Relaxed surfaces of La2Ni2Cd3 (Cmmm)

Miller indices refer to the conventional cell with roughly a = 4.0 Å, b = 20.5 Å, c = 3.9 Å. A slab's termination, or an adsorbate's site, needn't be the most stable one. Unless it was free, the lattice is the bulk crystal's, which may come from another functional.

A (111) slab (12 Cd, 8 La and 8 Ni atoms), relaxed in r2SCAN:
28
Lattice="5.5351 0 0 -1.4779 10.4671 0 0 0 24.9968" pbc="T T F"
La 1.408 6.569 7.913
Ni 4.196 5.872 8.171
Cd 4.132 8.624 8.347
Cd 1.332 10.051 8.535
Cd 0.163 1.119 8.656
La 2.97 3.162 8.722
Ni 0.18 4.028 8.958
Ni 1.728 5.386 10.432
La 4.457 6.196 10.732
Cd 1.709 8.175 10.866
Cd 3.196 0.832 11.225
Cd -1.061 9.727 11.358
La 0.404 2.82 11.567
Ni 3.158 3.612 11.603
Ni 4.608 5.034 13.394
La 1.827 5.826 13.43
Cd 1.814 9.386 13.639
Cd -0.965 7.814 13.772
Cd 0.522 0.471 14.131
La 3.309 2.45 14.264
Ni 0.503 3.26 14.565
Ni 2.051 4.619 16.039
La -0.739 5.484 16.274
Cd 2.068 7.527 16.341
Cd -0.579 9.063 16.462
Cd 3.634 0.022 16.649
Ni 3.571 2.774 16.826
La 0.823 2.077 17.084

A (101) slab (24 Cd, 16 La and 16 Ni atoms), relaxed in r2SCAN:
56
Lattice="5.5351 0 0 0 20.7513 0 0 0 25.3041" pbc="T T F"
La 0.141 3.55 7.826
La 0.141 17.201 7.826
Cd 2.965 1.467 8.017
Cd 2.965 19.285 8.017
Cd 0.283 0 8.077
Ni 2.872 4.191 8.183
Ni 2.872 16.56 8.183
La 4.04 6.813 9.032
La 4.04 13.938 9.032
Ni 1.305 5.927 9.175
Cd 1.309 8.868 9.238
Cd 1.309 11.884 9.238
Ni 1.305 14.824 9.175
Cd 4.145 10.376 9.261
Ni 5.287 4.396 10.467
Ni 5.287 16.355 10.467
Cd 5.298 1.581 10.567
Cd 5.298 19.17 10.567
La 2.557 3.56 10.686
La 2.557 17.191 10.686
Cd 2.55 0 10.889
Ni 3.853 6.016 11.845
Cd 3.813 8.811 11.798
Cd 3.813 11.94 11.798
Ni 3.853 14.735 11.845
La 1.069 6.798 11.911
La 1.069 13.953 11.911
Cd 1.038 10.376 12.113
Cd 5.222 0 13.191
La 5.191 3.578 13.393
La 5.191 17.174 13.393
Cd 2.447 1.565 13.506
Ni 2.407 4.359 13.459
Ni 2.407 16.392 13.459
Cd 2.447 19.187 13.506
Cd 3.71 10.376 14.415
La 3.703 6.815 14.618
La 3.703 13.936 14.618
Cd 0.962 8.795 14.737
Cd 0.962 11.957 14.737
Ni 0.973 5.98 14.837
Ni 0.973 14.772 14.837
Cd 2.115 0 16.043
Cd 4.951 1.508 16.066
Ni 4.955 4.449 16.129
Ni 4.955 16.303 16.129
Cd 4.951 19.243 16.066
La 2.22 3.563 16.273
La 2.22 17.189 16.273
Ni 3.388 6.184 17.121
Ni 3.388 14.567 17.121
Cd 0.442 10.376 17.227
Cd 3.295 8.909 17.287
Cd 3.295 11.842 17.287
La 0.584 6.826 17.478
La 0.584 13.926 17.478

A (061) slab (12 Cd, 8 La and 8 Ni atoms), relaxed in r2SCAN:
28
Lattice="4.0449 0 0 2.0224 15.3671 0 0 0 24.5398" pbc="T T F"
Ni 4.045 8.717 8.102
La 4.045 11.581 8.118
La 2.022 6.588 8.407
Cd 4.045 3.499 8.538
Cd 2.022 1.138 8.833
Ni 2.022 9.811 8.849
Cd 2.022 14.245 8.841
Ni 4.045 5.743 10.243
La 4.045 8.83 10.749
Cd 2.022 11.66 10.871
Cd 4.045 0.937 11.123
La 2.022 3.774 11.17
Cd 4.045 13.881 11.231
Ni 2.022 6.797 11.393
Ni 4.045 3.071 13.147
Cd 4.045 11.354 13.309
La 4.045 6.094 13.37
Cd 2.022 8.931 13.417
Cd 2.022 13.575 13.669
La 2.022 1.038 13.791
Ni 2.022 4.125 14.297
Ni 4.045 0.057 15.691
Cd 4.045 8.729 15.707
Cd 2.022 10.99 15.699
Cd 2.022 6.369 16.002
La 4.045 3.28 16.132
Ni 2.022 1.151 16.438
La 4.045 13.654 16.422
